Relaxed structures: Cmce Ga(001) on F-43m GaP(111)B

3 cells of Ga(001) on 4 of GaP(111)B, with [3-10] along [10-1]; the film is strained by +1.6% and −0.6% in the plane and +0.3% along its normal. The learned potential PET-MAD placed the film on the substrate, for up to three pairs of terminations. DFT then relaxed up to 6 Å on each side of the interface, with the rest of the substrate held and the rest of the film rigid, and the same atoms of each slab alone.

The interface (Ga68P32), relaxed in r2SCAN+rVV10:
100
Lattice="7.6854 0 0 -3.8427 6.6558 0 0 0 50.4" pbc="T T F"
Ga 1.921 1.27 6.91
Ga 0.139 4.359 6.907
Ga 3.709 4.362 6.907
P -0.211 2.099 7.01
P 4.053 2.099 7.009
P 1.922 5.79 7.011
P -1.918 5.549 7.078
Ga -0.006 2.216 9.4
Ga 3.852 2.216 9.401
Ga 1.924 5.557 9.402
Ga -1.919 5.549 9.489
P 3.851 0.005 10.227
P 7.681 0.006 10.227
P 1.923 3.329 10.215
P 5.765 3.322 10.227
Ga 0 0 12.57
Ga 3.843 0 12.57
Ga -1.921 3.328 12.57
Ga 1.921 3.328 12.57
P 1.921 1.109 13.355
P 5.764 1.109 13.355
P 0 4.437 13.355
P 3.843 4.437 13.355
Ga 1.921 1.109 15.708
Ga 5.764 1.109 15.708
Ga 0 4.437 15.708
Ga 3.843 4.437 15.708
P 0 2.219 16.492
P 3.843 2.219 16.492
P -1.921 5.546 16.492
P 1.921 5.546 16.492
Ga 0 2.219 18.846
Ga 3.843 2.219 18.846
Ga -1.921 5.546 18.846
Ga 1.921 5.546 18.846
P 0 0 19.63
P 3.843 0 19.63
P -1.921 3.328 19.63
P 1.921 3.328 19.63
Ga 0 0 21.983
Ga 3.843 0 21.983
Ga -1.921 3.328 21.983
Ga 1.921 3.328 21.983
P 1.921 1.109 22.767
P 5.764 1.109 22.767
P 0 4.437 22.767
P 3.843 4.437 22.767
Ga 1.905 1.118 25.142
Ga 5.766 1.12 25.119
Ga -0.013 4.417 25.106
Ga 3.864 4.422 25.116
P 1.92 5.532 25.805
P 3.844 2.211 25.928
P -1.907 5.543 25.907
P -0.021 2.229 25.971
Ga 1.921 5.54 28.114
Ga 3.861 2.201 28.292
Ga -1.896 5.517 28.264
Ga -0.053 2.225 28.372
P 1.922 3.348 29.013
P 3.829 6.611 28.953
P 0.057 6.614 29.062
P 5.705 3.354 29.208
Ga 2.269 3.647 31.326
Ga 3.48 6.207 31.26
Ga 0.786 6.439 31.352
Ga 5.101 4.125 31.453
Ga 0.57 1.63 32.337
Ga -0.1 4.251 32.406
Ga 3.733 1.853 32.485
Ga 5.884 2.849 33.88
Ga 2.081 5.122 34.075
Ga 2.107 0.67 34.21
Ga 7.102 0.715 34.633
Ga 3.266 3.026 34.797
Ga -0.541 5.22 34.769
Ga 1.255 1.974 36.349
Ga 5.137 4.201 36.259
Ga 1.302 6.44 36.354
Ga 3.951 1.833 37.037
Ga 0.109 4.052 37.037
Ga 3.951 6.271 37.037
Ga 2.029 0.724 38.556
Ga 5.871 2.942 38.556
Ga 2.029 5.161 38.556
Ga 7.079 0.883 39.244
Ga 3.236 3.102 39.244
Ga -0.606 5.32 39.244
Ga 1.364 1.908 40.877
Ga 5.206 4.127 40.877
Ga 1.363 6.346 40.877
Ga 4.003 1.766 41.453
Ga 0.16 3.985 41.453
Ga 4.003 6.204 41.453
Ga 1.933 0.969 43.365
Ga 5.776 3.188 43.365
Ga 1.933 5.406 43.365
Ga 7.037 1.022 43.507
Ga 3.194 3.241 43.507
Ga -0.649 5.46 43.507

The strained slab of Cmce Ga(001) alone (Ga36), relaxed in r2SCAN+rVV10:
36
Lattice="7.6854 0 0 -3.8427 6.6558 0 0 0 25.6" pbc="T T F"
Ga 5.584 0.195 7.147
Ga 1.741 2.413 7.146
Ga -2.102 4.632 7.145
Ga 0.392 0.102 7.167
Ga 4.235 2.32 7.166
Ga 0.392 4.538 7.167
Ga 2.056 0.591 9.139
Ga 5.9 2.81 9.139
Ga 2.057 5.028 9.139
Ga 7.12 0.731 9.669
Ga 3.278 2.949 9.669
Ga -0.565 5.168 9.67
Ga 1.303 2.013 11.289
Ga 5.145 4.232 11.289
Ga 1.303 6.45 11.289
Ga 3.954 1.843 12.004
Ga 0.111 4.062 12.004
Ga 3.954 6.28 12.004
Ga 2.031 0.733 13.522
Ga 5.873 2.952 13.522
Ga 2.031 5.17 13.522
Ga 7.081 0.893 14.211
Ga 3.239 3.111 14.211
Ga -0.604 5.33 14.211
Ga 1.366 1.918 15.844
Ga 5.208 4.137 15.844
Ga 1.366 6.355 15.844
Ga 4.005 1.776 16.42
Ga 0.162 3.995 16.42
Ga 4.005 6.213 16.42
Ga 1.935 0.979 18.332
Ga 5.778 3.197 18.332
Ga 1.935 5.416 18.332
Ga 7.039 1.032 18.473
Ga 3.196 3.251 18.473
Ga -0.647 5.469 18.473

The interface (Ga68P32), relaxed in r2SCAN+rVV10:
100
Lattice="7.6854 0 0 -3.8427 6.6558 0 0 0 51.2" pbc="T T F"
P 3.844 4.443 6.612
Ga 3.846 2.469 8.128
Ga -2.137 5.426 8.134
Ga 2.137 5.429 8.132
P 3.84 0.002 8.598
Ga 0.003 2.227 8.927
P 1.94 3.34 9.221
P 5.75 3.339 9.225
P 3.843 6.647 9.221
Ga 3.841 0.005 11.147
Ga -0.001 0.017 11.558
Ga -1.903 3.321 11.56
Ga 1.908 3.322 11.559
P 1.972 1.081 12.217
P 5.71 1.078 12.217
P 0.001 4.501 12.217
P 3.844 4.438 12.263
Ga 1.921 1.109 14.583
Ga 5.764 1.109 14.583
Ga 0 4.437 14.583
Ga 3.843 4.437 14.583
P 0 2.219 15.367
P 3.843 2.219 15.367
P -1.921 5.546 15.367
P 1.921 5.546 15.367
Ga 0 2.219 17.72
Ga 3.843 2.219 17.72
Ga -1.921 5.546 17.72
Ga 1.921 5.546 17.72
P 0 0 18.505
P 3.843 0 18.505
P -1.921 3.328 18.505
P 1.921 3.328 18.505
Ga 0 0 20.858
Ga 3.843 0 20.858
Ga -1.921 3.328 20.858
Ga 1.921 3.328 20.858
P 1.921 1.109 21.642
P 5.764 1.109 21.642
P 0 4.437 21.642
P 3.843 4.437 21.642
Ga 1.921 1.109 23.995
Ga 5.764 1.109 23.995
Ga 0 4.437 23.995
Ga 3.843 4.437 23.995
P 0 2.219 24.78
P 3.843 2.219 24.78
P -1.921 5.546 24.78
P 1.921 5.546 24.78
Ga -0.015 2.239 27.115
Ga -1.907 5.536 27.149
Ga 1.889 5.553 27.117
Ga 3.829 2.222 27.154
P 7.668 0.009 27.82
P 1.889 3.349 27.924
P 3.846 0.005 27.977
P 5.764 3.312 27.958
Ga 7.656 0.026 30.13
Ga -1.87 3.281 30.327
Ga 1.904 3.384 30.285
Ga 0.048 6.645 30.359
P 1.905 1.133 30.916
P 3.882 4.457 30.908
P 5.81 1.091 31.183
Ga -0.057 4.445 31.454
Ga 1.392 0.525 33.093
Ga 3.698 4.888 33.189
Ga 6.408 0.545 33.455
Ga 1.343 3.773 33.457
Ga -1.112 5.13 33.656
Ga 0.9 6.132 35.125
Ga 0.901 1.864 35.163
Ga 4.834 3.944 35.23
Ga 5.997 1.842 35.767
Ga -1.678 6.422 35.903
Ga 2.179 4.148 36.004
Ga 4.085 0.772 37.397
Ga 4.11 5.233 37.423
Ga 0.202 2.96 37.454
Ga 6.703 0.594 38.159
Ga 2.86 2.812 38.159
Ga -0.983 5.031 38.159
Ga 0.937 1.703 39.678
Ga 4.78 3.921 39.678
Ga 0.937 6.14 39.678
Ga 5.988 1.862 40.366
Ga 2.145 4.081 40.366
Ga -1.698 6.299 40.366
Ga 4.115 0.669 41.999
Ga 0.272 2.887 41.999
Ga 4.115 5.106 41.999
Ga 6.754 0.527 42.575
Ga 2.911 2.745 42.575
Ga -0.931 4.964 42.575
Ga 0.842 1.948 44.487
Ga 4.685 4.167 44.487
Ga 0.842 6.385 44.487
Ga 5.945 2.001 44.629
Ga 2.102 4.22 44.629
Ga -1.74 6.439 44.629
